Relaxed structures: amorphous SiO2/HfO2 with an oxide layer of 75% Rb and 25% Sn

Each slab has the added oxide between SiO2 below and HfO2 above. Learned potentials melted, quenched and relaxed it. DFT then relaxed only its middle, for up to 12 steps.

A slab (Hf24O103Rb6Si24Sn2), relaxed in r2SCAN:
159
Lattice="10.5 0 0 0 10.5 0 0 0 29" pbc="T T F"
O 5.42 7.312 5.149
O 3.835 1.949 5.15
O 4.566 9.791 5.232
O 7.179 9.641 5.31
O 4.214 4.76 5.397
O 2.009 0.063 5.584
O 0.617 8.298 5.641
O 9.753 10.49 5.642
O 2.869 7.014 5.688
Si 5.799 8.831 5.715
Si 3.579 0.453 5.793
O 0.619 5.64 5.776
Si 4.319 6.324 5.892
O 7.817 1.751 5.999
Si 3.627 3.347 5.996
Si 8.202 0.136 6.122
Si 0.658 9.84 6.138
O 2.006 3.444 6.174
Si 1.352 7.005 6.236
O 9.778 3.491 6.284
Si 0.667 4.243 6.606
Si 8.435 2.931 6.984
O 5.976 8.555 7.308
O 3.978 0.544 7.371
O 4.425 3.103 7.392
O 7.401 4.099 7.507
O 4.625 6.351 7.495
O 0.725 9.852 7.747
O 8.092 10.269 7.717
O 1.272 7.04 7.87
Si 4.677 1.736 8.23
O 0.771 4.534 8.205
Rb 9.16 7.579 8.18
Si 5.634 7.336 8.321
O 8.822 2.155 8.351
O 6.238 1.427 8.554
Si 7.788 0.97 8.765
O 6.863 6.361 8.771
Si 6.926 4.71 8.973
Si 1.506 5.84 9.132
Si 1.139 10.034 9.315
O 5.466 4.283 9.516
O 2.829 4.787 9.474
O 3.814 1.826 9.622
O 4.838 7.879 9.58
O 0.58 1.016 9.668
O 2.704 9.897 9.856
O 2.346 7.104 10.003
O 0.036 9.047 10.026
O 7.998 4.31 10.09
O 0.182 6.003 10.125
O 7.965 0.687 10.304
Si 4.13 4.604 10.403
Si 3.744 7.314 10.675
O 5.625 10.034 10.709
Si 3.991 9.936 10.975
Si 0.288 1.518 11.184
Si 3.278 2.061 11.173
O 9.721 2.696 11.341
O 4.436 5.968 11.275
Si 7.072 10.394 11.434
Si 8.633 3.888 11.541
Si 9.785 9.145 11.479
O 1.718 2.158 11.596
O 3.961 3.469 11.55
O 8.135 9.101 11.55
Si 0.156 6.188 11.753
O 3.777 8.522 11.78
O 3.729 0.701 11.949
O 10.345 0.129 12.029
O 9.289 5.273 12.129
O 10.21 7.767 12.212
O 7.516 3.442 12.591
O 1.389 5.702 12.551
O 6.899 0.659 12.788
Rb 7.082 6.007 13.672
Rb 3.469 5.692 14.116
Sn 7.057 2.222 14.167
O 5.099 2.386 14.262
Rb 10.487 4.897 14.854
Rb 0.145 9.619 14.918
Rb 4.34 9.438 14.961
O 7.902 0.818 15.317
O 7.626 3.815 15.352
O 2.284 7.503 15.632
O 2.517 3.771 15.78
O 2.693 0.859 15.946
Hf 4.028 2.415 15.892
O 5.299 1.088 17.011
O 5.276 3.612 17.021
O 8.8 9.044 17.092
Sn 7.355 0.417 17.189
O 8.572 5.989 17.172
O 6.035 6.143 17.212
Hf 7.239 4.298 17.251
O 0.703 5.74 17.324
O 6.219 9.196 17.28
O 0.461 2.338 17.459
Hf 2.042 7.37 17.491
O 1.123 9.359 17.511
Hf 1.823 4.012 17.652
Hf 1.945 0.745 17.796
Hf 7.5 7.615 17.776
O 7.551 2.349 17.894
O 3.178 2.549 18.162
O 3.084 5.475 18.216
O 3.839 7.846 18.284
O 8.768 0.427 18.728
Hf 5.155 2.298 18.735
Hf 4.864 5.977 18.84
Hf 10.038 9.282 18.845
O 3.436 0.155 18.916
O 8.7 4.19 18.892
Hf 9.913 5.831 18.9
Hf 4.924 9.426 18.919
Hf 9.575 2.31 18.956
O 5.909 4.181 19.347
O 0.811 7.535 19.326
O 8.803 7.587 19.253
O 0.631 0.613 19.421
O 6.109 0.586 19.412
O 0.703 4.095 19.412
O 6.12 7.611 19.398
O 10.085 2.34 21.027
O 4.831 2.356 21.026
O 4.834 5.846 21.026
O 10.089 5.843 21.028
O 4.833 9.343 21.019
O 10.082 9.349 21.022
O 2.11 2.35 21.225
O 7.359 2.349 21.221
O 2.113 5.847 21.222
O 7.364 5.843 21.215
O 2.11 9.348 21.214
O 7.356 9.345 21.225
Hf 0.994 0.597 21.508
Hf 6.247 0.597 21.507
Hf 0.997 4.098 21.513
Hf 6.243 4.098 21.511
Hf 0.997 7.598 21.506
Hf 6.246 7.593 21.507
Hf 3.581 2.349 22.612
Hf 8.831 2.345 22.609
Hf 3.582 5.848 22.611
Hf 8.83 5.843 22.609
Hf 3.58 9.347 22.602
Hf 8.833 9.344 22.607
O 2.433 0.596 23.033
O 4.873 0.599 22.974
O 7.684 0.598 23.035
O 10.124 0.592 22.981
O 2.433 4.101 23.043
O 4.875 4.1 22.986
O 7.683 4.098 23.037
O 10.123 4.093 22.983
O 2.433 7.601 23.032
O 4.874 7.598 22.978
O 7.684 7.59 23.035
O 10.124 7.6 22.975

A slab (Hf24O103Rb6Si24Sn2), relaxed in r2SCAN:
159
Lattice="10.5 0 0 0 10.5 0 0 0 29" pbc="T T F"
O 3.696 0.195 5.042
O 1.957 2.213 5.079
O 0.95 10.071 5.128
O 6.264 9.827 5.242
O 7.103 7.134 5.415
O 8.821 9.131 5.425
Si 2.177 0.62 5.502
O 6.562 4.452 5.51
O 9.173 5.46 5.505
O 1.336 4.87 5.596
O 0.394 7.495 5.756
Si 5.102 0.3 5.898
Si 2.313 3.588 5.946
O 3.919 3.954 5.854
Si 7.304 8.705 5.87
Si 10.387 9.056 5.912
O 5.554 1.892 6.018
Si 7.601 5.665 5.952
Si 0.138 5.901 6.106
Si 5.445 3.518 6.312
O 2.238 0.575 7.11
O 4.855 10.169 7.382
O 2.057 3.175 7.493
O 6.982 8.707 7.483
O 10.259 9.547 7.455
O 7.612 5.646 7.574
O 0.058 5.784 7.721
O 5.776 3.847 7.902
Si 1.889 1.726 8.178
Si 5.565 8.991 8.248
O 4.657 7.613 8.287
O 0.335 1.472 8.574
O 2.091 7.091 8.634
Si 6.919 4.729 8.706
Si 10.296 10.442 8.784
Si 0.803 6.233 9.056
O 8.03 3.63 9.224
O 2.99 1.575 9.328
Si 3.501 7.34 9.454
O 8.855 10.297 9.502
O 5.771 9.666 9.709
O 10.219 7.069 9.915
O 6.309 1.824 9.98
O 1.3 4.928 9.968
O 6.494 5.562 10.021
O 0.842 9.914 10.004
O 3.78 5.804 10.099
Si 7.613 2.674 10.457
O 3.416 8.412 10.572
Si 5.85 0.437 10.675
Si 2.69 4.919 10.848
Si 3.151 1.785 10.892
O 8.704 1.679 11.035
O 3.246 3.395 11.183
Si 8.631 10.393 11.153
Si 9.474 7.277 11.325
O 4.444 0.92 11.425
O 8.63 8.639 11.434
O 1.799 1.296 11.642
Si 7.022 5.368 11.578
O 8.544 5.982 11.639
Si 0.991 10.353 11.565
O 7.018 0.006 11.749
O 7.264 3.712 11.693
Rb 10.398 3.435 12.13
O 9.987 0.035 12.162
O 2.256 5.474 12.314
O 0.121 7.208 12.502
Rb 4.843 8.242 12.677
O 1.779 9.491 12.681
O 6.109 5.855 12.755
Rb 5.165 3.169 13.335
Si 1.221 6.29 13.298
O 2.213 7.364 14.066
Si 1.913 8.957 14.191
O 0.545 5.26 14.284
Rb 8.622 8.772 14.395
O 3.089 9.793 15.009
O 0.674 9.207 15.245
O 5.812 4.243 15.593
Rb 8.883 4.58 15.625
Rb 2.633 4.649 15.866
Sn 5.846 6.029 16.161
O 4.187 7.012 16.49
O 7.496 7.052 16.451
Sn 1.889 10.192 16.571
O 0.866 1.369 16.692
O 2.028 8.668 17.992
O 2.953 0.495 18.136
O 9.222 3.288 18.21
O 5.823 5.915 18.284
O 9.453 6.019 18.323
O 9.408 8.527 18.287
O 5.901 0.759 18.422
O 9.201 0.8 18.422
O 2.409 3.131 18.352
O 5.851 3.226 18.389
O 2.265 6.072 18.411
O 5.862 8.425 18.372
Hf 0.404 2.115 18.49
Hf 4.109 7.27 18.504
Hf 7.673 7.365 18.52
Hf 0.55 7.314 18.749
Hf 4.179 2.081 18.786
Hf 7.553 2.059 18.816
Hf 9.328 4.691 19.843
Hf 5.841 9.841 19.84
Hf 2.338 4.625 19.86
Hf 5.847 4.665 19.889
Hf 2.362 9.936 19.85
Hf 9.35 9.901 19.85
O 0.551 3.593 19.997
O 3.976 8.767 19.954
O 0.709 0.845 20.113
O 7.635 8.819 20.054
O 4.1 3.538 20.206
O 7.614 3.531 20.197
O 4.144 6.06 20.249
O 7.591 6.086 20.226
O 0.642 8.775 20.163
O 4.07 0.817 20.367
O 7.582 0.809 20.387
O 0.569 6.079 20.363
O 2.354 4.929 21.985
O 5.856 4.929 21.981
O 9.351 4.928 21.983
O 2.346 10.178 21.985
O 5.851 10.179 21.985
O 9.35 10.178 21.986
O 2.355 2.206 22.185
O 5.857 2.207 22.182
O 9.354 2.206 22.183
O 2.354 7.457 22.179
O 5.853 7.456 22.176
O 9.354 7.456 22.179
Hf 0.603 1.094 22.47
Hf 4.106 1.096 22.469
Hf 7.604 1.094 22.471
Hf 0.604 6.345 22.466
Hf 4.103 6.345 22.464
Hf 7.603 6.344 22.464
Hf 2.355 3.68 23.571
Hf 5.857 3.684 23.569
Hf 9.354 3.68 23.571
Hf 2.353 8.932 23.569
Hf 5.852 8.929 23.568
Hf 9.352 8.931 23.569
O 0.605 4.976 23.939
O 4.106 4.977 23.938
O 7.604 4.98 23.942
O 0.601 10.226 23.943
O 4.101 10.227 23.941
O 7.602 10.227 23.946
O 0.603 2.534 23.999
O 4.107 2.537 23.995
O 7.605 2.537 23.996
O 0.603 7.785 23.991
O 4.104 7.785 23.992
O 7.601 7.786 23.988

A slab (Hf24O103Rb6Si24Sn2), relaxed in r2SCAN:
159
Lattice="10.5 0 0 0 10.5 0 0 0 30" pbc="T T F"
O 8.274 3.358 5.479
O 6.327 1.685 5.561
O 5.627 4.313 5.795
O 10.084 5.055 5.888
O 4.597 10.316 5.921
O 1.891 0.118 6.019
Si 6.782 3.162 6.051
O 0.167 2.249 6.194
Si 9.652 3.538 6.335
O 1.067 7.062 6.341
O 9.786 10.264 6.32
O 9.02 7.674 6.361
O 7.184 9.766 6.423
Si 5.993 0.391 6.489
O 3.303 5.57 6.636
O 3.271 8.268 6.561
Si 3.222 9.884 6.641
Si 0.534 0.724 6.723
Si 10.114 6.482 6.699
Si 8.67 9.215 6.851
Si 4.653 4.762 7.06
Si 2.508 6.942 7.053
O 6.888 3.154 7.679
O 4.352 3.371 7.897
O 9.363 3.619 7.919
O 5.704 0.952 8.012
O 5.41 5.811 8.026
O 3.261 10.345 8.193
O 9.987 6.098 8.291
O 0.81 0.624 8.352
Si 5.638 2.513 8.486
O 8.748 9.251 8.473
O 2.224 7.022 8.645
Si 9.175 4.836 8.957
O 6.569 7.898 8.971
Si 2.168 0.381 9.242
O 7.698 5.417 9.221
Si 6.348 6.304 9.226
Si 7.691 8.858 9.634
O 2.539 1.924 9.754
O 5.928 2.666 10.017
O 2.936 4.764 9.983
Si 2.367 6.333 10.147
O 6.992 10.238 10.169
Rb 9.257 1.514 10.271
O 9.7 4.325 10.402
O 1.939 9.846 10.421
O 5.604 5.985 10.613
Si 2.704 3.275 10.686
O 8.422 8.168 10.893
O 1.005 6.056 11.031
O 3.135 7.504 10.954
O 4.49 9.801 11.054
Si 3.032 9.079 11.443
O 1.327 3.433 11.536
Si 5.979 10.231 11.465
Si 5.545 2.745 11.588
Si 0.281 4.706 11.596
O 3.937 2.923 11.685
O 5.984 1.25 12.115
O 6.363 3.97 12.204
Si 5.833 5.593 12.222
Si 7.807 7.99 12.432
O 6.652 9.187 12.494
O 7.124 6.544 12.574
O 2.603 9.339 12.91
O 10.18 4.771 13.062
O 4.619 5.689 13.174
O 8.976 8.138 13.505
Rb 0.176 10.477 13.98
Rb 2.517 6.935 14.227
Rb 4.523 0.159 14.383
Si 9.809 4.707 14.728
O 8.441 5.58 14.92
O 9.583 3.18 15.199
O 7.16 9.047 15.345
Sn 8.394 7.506 15.411
O 0.507 5.43 15.535
O 4.36 8.299 15.803
O 1.815 10.044 16.026
Rb 5.993 4.756 16.201
O 9.872 8.005 16.56
O 10.088 0.755 16.801
Rb 2.124 2.418 16.787
Hf 5.989 8.694 16.888
O 7.245 1.908 17.024
Hf 9.103 2.422 17.13
O 4.932 0.072 17.213
O 7.338 7.064 17.188
Hf 3.149 9.144 17.158
O 1.704 7.742 17.428
Hf 0.614 6.025 17.541
Hf 0.32 9.547 17.475
O 9.583 4.318 17.837
O 1.929 4.766 18.174
O 4.352 7.985 18.374
Hf 5.936 1.507 18.504
O 5.66 3.428 18.655
O 6.814 9.08 18.66
O 1.995 10.089 18.709
O 10.021 6.551 19.143
O 9.591 9.447 19.128
O 9.349 2.171 19.2
Hf 8.218 7.496 19.151
O 2.486 2.383 19.431
O 7.786 5.65 19.815
Si 4.095 7.219 19.785
O 4.585 0.562 19.891
Hf 9.322 4.232 19.898
O 5.435 6.356 19.902
O 7.167 0.792 19.976
Hf 2.431 4.334 20.122
O 2.798 6.358 20.052
Hf 2.487 0.689 20.288
Sn 6.043 4.543 20.331
Hf 9.266 0.463 20.375
Hf 5.962 9.654 20.398
O 7.659 3.405 20.847
O 0.597 3.879 20.787
O 4.238 8.51 20.828
O 0.604 0.755 20.869
O 4.24 3.745 20.884
O 7.689 8.545 20.875
O 2.425 4.725 22.466
O 5.927 4.729 22.468
O 9.418 4.729 22.468
O 2.425 9.974 22.461
O 5.926 9.977 22.463
O 9.417 9.978 22.463
O 2.429 2.198 22.657
O 5.93 2.201 22.663
O 9.428 2.202 22.66
O 2.428 7.448 22.659
O 5.928 7.45 22.663
O 9.427 7.451 22.661
Hf 0.678 3.314 22.949
Hf 4.178 3.314 22.948
Hf 0.678 8.562 22.945
Hf 4.18 8.563 22.946
Hf 7.677 8.568 22.949
Hf 7.678 3.318 22.951
Hf 2.428 0.726 24.044
Hf 5.929 0.728 24.048
Hf 9.427 0.729 24.047
Hf 2.428 5.977 24.049
Hf 5.929 5.978 24.052
Hf 9.426 5.979 24.052
O 0.677 4.683 24.42
O 4.178 4.683 24.422
O 7.676 4.685 24.43
O 0.675 9.933 24.414
O 4.177 9.932 24.417
O 7.676 9.934 24.424
O 0.679 1.874 24.474
O 4.178 1.873 24.474
O 7.679 1.875 24.475
O 0.679 7.125 24.474
O 4.177 7.125 24.476
O 7.679 7.127 24.477

A slab (Hf24O103Rb6Si24Sn2), relaxed in r2SCAN:
159
Lattice="10.5 0 0 0 10.5 0 0 0 30" pbc="T T F"
O 10.432 10.447 5.345
O 2.629 0.649 5.446
O 0.204 5.222 5.443
O 7.85 9.579 5.468
O 0.784 2.546 5.623
O 2.8 4.302 5.562
O 8.093 5.905 5.634
O 5.471 4.987 5.675
O 6.049 7.687 5.827
O 9.876 7.841 5.796
O 5.212 10.276 5.842
Si 1.084 0.961 5.926
Si 1.238 4.073 6.024
Si 9.383 9.387 6.038
Si 6.55 6.152 6.141
Si 9.622 6.257 6.143
O 4.524 2.376 6.158
Si 6.425 9.243 6.226
Si 4.026 0.804 6.314
Si 4.257 4.004 6.258
O 1.032 0.646 7.514
O 1.184 4.244 7.636
O 9.28 9.691 7.643
O 6.723 6.075 7.735
O 3.598 0.367 7.848
O 4.113 4.438 7.815
O 9.85 6.064 7.762
O 6.734 9.429 7.828
Si 2.177 0.593 8.636
Si 8.024 10.09 8.592
O 7.815 1.216 8.682
Si 0.467 5.274 8.656
O 5.628 2.714 8.961
Si 4.739 4.033 9.24
Si 6.328 6.432 9.19
O 1.518 6.328 9.349
O 5.207 7.59 9.266
O 2.197 2.018 9.364
O 1.934 9.946 9.727
Si 6.864 2.011 9.803
O 10.384 4.409 9.903
O 5.681 5.145 9.91
O 7.701 6.777 9.948
O 7.981 9.579 10.129
O 3.571 3.92 10.362
Si 2.726 2.603 10.749
O 7.665 3.138 10.677
Si 4.721 7.957 10.76
O 4.431 9.527 10.79
O 6.157 0.989 10.854
Si 1.861 6.726 10.893
O 3.458 6.988 11.142
O 10.224 10.099 11.053
Si 1.267 9.693 11.199
Si 0.369 4.204 11.446
O 1.176 8.076 11.397
O 3.72 1.61 11.542
Si 7.519 6.937 11.538
Si 4.857 0.382 11.601
Si 8.79 9.586 11.56
O 1.453 3.003 11.656
O 5.965 7.514 11.764
O 1.226 5.554 11.854
O 8.602 8.006 12.06
Si 7.922 3.85 12.152
O 7.585 5.485 12.226
O 9.575 3.894 12.353
O 1.956 10.394 12.434
O 8.397 10.493 12.809
O 4.807 0 13.134
O 7.037 3.177 13.271
Rb 4.531 5.43 13.601
Hf 3.026 0.896 13.926
Rb 6.335 8.479 14.308
Rb 0.843 8.059 14.525
Si 8.724 10.467 14.509
O 10.073 0.82 14.846
O 4.545 1.864 14.934
O 7.33 0.662 15.022
O 1.975 2.352 15.009
O 8.825 8.957 14.959
Sn 6.571 2.483 15.17
O 2.381 10.212 15.267
Rb 0.101 4.506 15.372
O 2.768 5.006 15.699
O 5.447 3.989 15.845
O 8.158 3.392 16.005
O 4.628 7.151 15.994
Sn 1.012 0.955 16.258
Hf 3.567 3.317 16.253
Rb 4.886 10.031 16.52
Rb 7.193 6.069 16.709
O 1.539 7.204 17.035
Hf 3.405 6.388 17.201
O 2.779 1.661 17.444
O 6.673 1.581 17.589
O 10.238 1.929 17.613
O 0.813 10.159 17.757
Hf 8.439 2.901 17.883
O 3.728 4.377 18.016
O 6.714 8.276 18.271
O 9.541 4.504 18.359
O 9.759 7.337 18.513
O 3.29 8.268 18.488
Hf 1.215 8.325 18.618
O 4.938 6.385 19.011
O 6.787 3.695 19.098
O 4.735 10.486 19.219
Hf 3.058 1.181 19.346
Hf 5.064 8.382 19.387
Hf 10.428 0.935 19.48
Hf 6.329 1.396 19.477
Hf 8.305 8.35 19.458
O 8.533 1.698 19.641
Hf 5.064 4.457 19.552
O 9.772 9.607 19.742
Hf 10.001 5.707 19.755
O 4.508 2.501 19.855
O 1.359 6.548 19.919
O 1.553 2.405 20.024
O 1.851 10.107 20.048
O 7.067 9.999 20.089
O 8.207 6.538 20.422
O 5.55 8.149 21.396
O 5.514 4.961 21.549
O 0.276 4.778 21.55
O 0.269 1.027 21.688
O 2.855 8.176 21.742
O 5.667 1.211 21.799
O 2.933 4.714 21.801
O 0.386 8.108 21.781
O 2.873 1.058 21.887
Hf 2.033 2.922 22.029
Hf 1.826 6.377 22.048
Hf 6.859 9.871 22.035
O 8.128 4.415 22.091
Hf 1.744 9.873 22.112
Hf 7.069 6.241 22.218
O 8.104 8.267 22.262
O 8.178 0.782 22.687
Hf 6.98 2.72 23.177
Hf 4.343 8.149 23.156
Hf 9.707 4.6 23.275
Hf 4.462 4.85 23.31
Hf 9.765 7.942 23.313
Hf 4.394 0.963 23.409
Hf 9.939 1.263 23.408
O 3.619 2.927 23.48
O 0.703 2.926 23.555
O 0.512 6.352 23.617
O 3.199 6.467 23.646
O 5.691 6.679 23.593
O 5.638 9.686 23.605
O 8.572 6.293 23.736
O 3.088 9.809 23.718
O 0.111 9.837 23.761
O 8.79 2.872 24.117
O 6.151 4.205 24.097
O 5.92 1.653 24.417

A slab (Hf24O103Rb6Si24Sn2), relaxed in r2SCAN:
159
Lattice="10.5 0 0 0 10.5 0 0 0 29" pbc="T T F"
O 8.019 7.15 5.046
O 6.321 9.27 5.151
O 5.318 6.712 5.298
O 4.869 4.063 5.439
O 8.17 0.663 5.501
Si 6.573 7.713 5.624
O 5.598 1.404 5.673
O 0.346 6.641 5.693
Si 6.651 0.181 5.938
O 3.066 2.214 5.851
O 2.818 5.676 5.944
Si 4.449 5.534 6.038
O 0.367 1.914 6.089
Si 9.285 6.987 6.084
Si 4.62 2.615 6.171
O 8.524 3.012 6.27
Si 9.27 1.555 6.366
O 1.88 10.378 6.416
Si 1.857 1.486 6.648
Si 1.638 6.504 6.695
O 9.398 8.479 6.737
O 8.886 5.684 6.967
O 2.342 7.92 7.015
O 6.735 7.722 7.244
Si 8.494 4.187 7.383
O 6.513 10.289 7.536
O 4.791 5.529 7.634
Si 1.972 9.331 7.65
O 9.37 0.597 7.689
O 4.869 2.918 7.772
Si 9.541 9.507 7.993
O 7.057 4.287 8.083
O 2.27 1.735 8.236
O 1.124 5.967 8.161
O 9.59 3.572 8.411
Si 5.484 4.293 8.428
Si 6.81 8.898 8.353
O 0.569 9.319 8.486
O 3.149 9.835 8.642
O 8.337 9.044 8.995
Si 2.531 0.677 9.407
O 5.828 8.677 9.593
Si 1.59 5.578 9.692
O 2.702 4.513 9.836
Si 9.694 3.893 10.044
O 5.591 4.445 10.05
O 1.098 0.525 10.161
O 0.109 5.184 10.341
O 1.872 7.005 10.537
O 8.207 4.282 10.582
O 3.534 0.911 10.657
O 10.279 2.643 10.921
O 6.898 6.657 10.902
Si 5.845 7.889 11.005
Si 6.797 4.984 11.074
Si 0.306 1.164 11.44
O 4.377 7.359 11.359
Rb 9.729 7.906 11.608
Rb 7.122 1.669 11.68
Si 2.809 7.538 11.734
O 2.442 9.131 11.897
Si 2.911 0.187 12.015
O 9.639 0.339 12.08
O 6.261 9.02 12.139
Rb 3.503 3.586 12.16
O 1.662 1.136 12.509
O 6.52 4.587 12.558
O 4.233 0.178 12.927
O 2.624 6.716 13.12
Si 5.42 9.662 13.39
O 6.33 0.149 14.318
O 5.204 2.637 14.278
O 4.793 8.499 14.285
O 0.444 7.478 14.414
Rb 4.909 5.423 14.523
Si 1.712 6.567 14.525
O 1.626 4.894 14.598
Rb 10.367 10.127 14.701
Rb 7.963 3.952 15.035
Si 5.526 1.405 15.167
O 2.759 6.93 15.824
O 4.307 0.519 15.93
O 2.19 2.238 16.129
Sn 0.953 3.835 16.14
Hf 4.563 8.913 16.245
O 6.569 1.809 16.368
O 10.017 2.476 16.611
O 10.206 5.368 16.614
O 5.291 7.16 16.803
Hf 2.812 1.01 17.487
Hf 3.085 6.346 17.739
O 3.239 9.293 17.668
O 5.792 9.65 17.728
O 0.95 10.345 17.719
O 1.92 4.624 17.771
O 8.13 7.746 17.839
O 4.779 4.959 17.951
O 8.313 0.297 18.114
O 7.973 5.266 18.069
Hf 9.772 6.524 18.125
Sn 6.387 1.05 18.167
Hf 10.097 1.275 18.222
Hf 6.353 6.55 18.399
O 1.364 7.267 18.414
O 4.407 1.882 18.524
O 1.612 2.088 18.827
O 6.73 2.737 19.195
O 4.171 7.266 19.186
Hf 1.154 9.115 19.387
Hf 8.185 9.13 19.42
O 9.761 2.786 19.495
Hf 4.797 3.741 19.467
Hf 1.19 3.869 19.538
Hf 4.703 9.132 19.507
Hf 8.194 4.009 19.578
O 9.877 8.046 19.62
O 10.04 5.256 19.827
O 6.53 7.957 19.807
O 6.398 0.006 20
O 3.006 4.704 20.028
O 6.362 5.113 20.041
O 2.93 10.126 20.011
O 10.09 10.474 19.979
O 1.22 3.943 21.646
O 4.716 3.944 21.649
O 8.225 3.947 21.649
O 1.216 9.194 21.641
O 4.726 9.195 21.642
O 8.22 9.196 21.642
O 1.224 1.222 21.83
O 4.719 1.223 21.835
O 8.222 1.222 21.835
O 1.222 6.468 21.839
O 4.721 6.47 21.837
O 8.219 6.471 21.837
Hf 2.97 0.105 22.12
Hf 6.47 0.105 22.123
Hf 9.972 0.103 22.122
Hf 2.97 5.351 22.132
Hf 6.469 5.355 22.129
Hf 9.97 5.352 22.132
Hf 1.223 2.687 23.228
Hf 4.72 2.687 23.23
Hf 8.223 2.688 23.228
Hf 1.22 7.938 23.226
Hf 4.721 7.939 23.226
Hf 8.22 7.942 23.227
O 9.974 1.538 23.648
O 2.966 3.978 23.605
O 6.471 3.981 23.6
O 9.975 3.98 23.606
O 2.968 9.229 23.588
O 6.473 9.234 23.598
O 9.97 9.232 23.597
O 2.97 1.535 23.655
O 6.47 1.541 23.651
O 2.973 6.788 23.658
O 6.469 6.791 23.655
O 9.969 6.79 23.654

A slab (Hf24O103Rb6Si24Sn2), relaxed in r2SCAN:
159
Lattice="10.5 0 0 0 10.5 0 0 0 30" pbc="T T F"
O 5.676 0.878 5.454
O 5.989 3.707 5.587
O 4.788 8.552 5.67
O 7.83 5.786 5.862
O 5.156 6.067 6.217
Si 5.959 2.256 6.337
O -0.001 6.681 6.309
O 2.629 6.923 6.349
Si 5.198 10.013 6.274
Si 6.423 5.077 6.363
Si 4.192 7.309 6.576
O 2.158 2.069 6.731
O 1.403 4.589 6.726
Si 8.938 6.659 6.717
O 8.448 8.192 6.71
O 8.978 0.225 6.945
O 3.774 10.405 6.943
O 7.445 2.252 6.96
Si 1.363 6.176 7.049
O 10.113 2.678 7.252
O 6.44 9.789 7.295
O 4.737 2.256 7.437
Si 1.163 3.161 7.413
Si 3.377 1.341 7.527
Si 8.029 9.513 7.503
Si 8.837 1.728 7.557
O 6.666 4.734 7.957
O 8.926 6.031 8.227
O 4.245 7.67 8.174
O 1.363 6.406 8.677
O 6.693 7.176 8.798
Si 7.486 5.762 8.911
O 2.813 1.052 9.024
O 1.645 3.34 8.968
O 8.263 9.516 9.113
O 8.643 1.626 9.165
Si 5.213 7.354 9.415
Si 9.027 0.2 9.93
Rb 5.658 0.723 10.033
Si 2.205 2.248 9.991
O 4.67 5.931 10.103
O 0.082 10.3 10.056
Si 1.149 6.801 10.235
O 1.728 8.329 10.396
O 7.842 5.501 10.497
O 5.198 8.514 10.523
O 10.061 6.762 10.639
O 3.509 2.578 10.884
O 0.935 2.132 10.986
O 2.198 5.936 11.168
Si 0.93 9.463 11.19
O 8.38 0.318 11.371
Si 8.554 6.726 11.426
Si 3.821 5.883 11.518
O 7.31 7.783 11.525
O 1.833 0.025 12.061
Si 5.794 8.266 12.213
O 10.471 8.797 12.263
O 4.431 7.104 12.377
O 5.646 9.985 12.435
Si 1.121 1.458 12.451
Si 3.682 2.892 12.485
O 3.976 4.499 12.454
Si 8.672 0.442 12.958
O 9.05 6.78 12.995
O 10.158 1.212 13.13
O 4.876 1.968 13.056
O 2.258 2.379 13.2
Si 5.841 0.696 13.531
O 7.385 1.256 13.475
Si 9.684 8.213 13.609
O 8.646 9.528 13.736
O 6.136 7.961 13.838
Rb 2.62 7.596 14.552
O 0.065 8.024 14.869
O 5.485 0.158 15.002
Rb 5.627 5.193 15.249
O 7.518 3.626 15.458
Sn 6.048 8.832 15.622
Rb 9.464 5.428 15.865
Rb 2.866 0.803 16.009
Rb 9.631 0.769 16.04
Sn 2.372 4.351 16.186
O 8.003 2.799 16.542
O 4.009 3.218 16.536
O 4.437 8.158 16.479
O 7.645 8.214 16.487
O 0.906 3.023 16.569
O 5.959 1.754 18.284
O 6.05 4.357 18.316
O 2.42 4.49 18.307
O 9.642 7.134 18.34
O 2.377 7.17 18.316
O 2.422 9.688 18.324
O 9.54 1.846 18.404
O 9.502 4.371 18.419
O 6.012 9.359 18.359
O 9.62 9.657 18.354
O 2.535 1.922 18.462
Hf 4.344 2.983 18.543
Hf 7.754 2.988 18.493
Hf 4.064 8.419 18.512
Hf 7.972 8.42 18.511
Hf 0.718 3.016 18.641
Hf 0.757 8.294 18.836
O 4.467 6.781 19.621
O 7.535 6.785 19.611
Hf 6.006 0.393 19.845
Hf 2.526 0.522 19.933
Hf 9.506 0.498 19.932
Hf 6.019 5.491 19.94
Hf 2.507 5.722 19.86
Hf 9.488 5.681 19.866
O 4.317 1.533 20.149
O 7.717 1.535 20.063
O 0.757 1.573 20.189
O 0.768 6.839 20.239
O 0.787 4.336 20.319
O 4.219 4.294 20.3
O 4.204 9.502 20.294
O 7.818 9.508 20.299
O 7.77 4.311 20.36
O 0.769 9.548 20.396
O 2.511 0.183 22.014
O 6.011 0.187 22.015
O 9.504 0.188 22.015
O 2.513 5.433 22.013
O 6.01 5.436 22.013
O 9.503 5.437 22.014
O 2.516 2.907 22.205
O 6.016 2.91 22.211
O 9.515 2.912 22.211
O 2.517 8.158 22.206
O 6.017 8.161 22.211
O 9.515 8.162 22.211
Hf 0.766 4.024 22.497
Hf 4.266 4.025 22.498
Hf 7.764 4.027 22.5
Hf 0.766 9.274 22.498
Hf 4.267 9.274 22.499
Hf 7.765 9.277 22.502
Hf 2.516 1.438 23.598
Hf 6.016 1.439 23.6
Hf 9.515 1.441 23.6
Hf 2.516 6.687 23.596
Hf 6.016 6.688 23.599
Hf 9.515 6.69 23.599
O 0.763 0.145 23.967
O 4.266 0.145 23.97
O 7.761 0.148 23.975
O 0.768 2.586 24.024
O 4.264 2.586 24.025
O 7.767 2.589 24.026
O 0.763 5.395 23.965
O 4.266 5.394 23.969
O 7.761 5.397 23.972
O 0.768 7.835 24.023
O 4.265 7.836 24.025
O 7.767 7.839 24.027
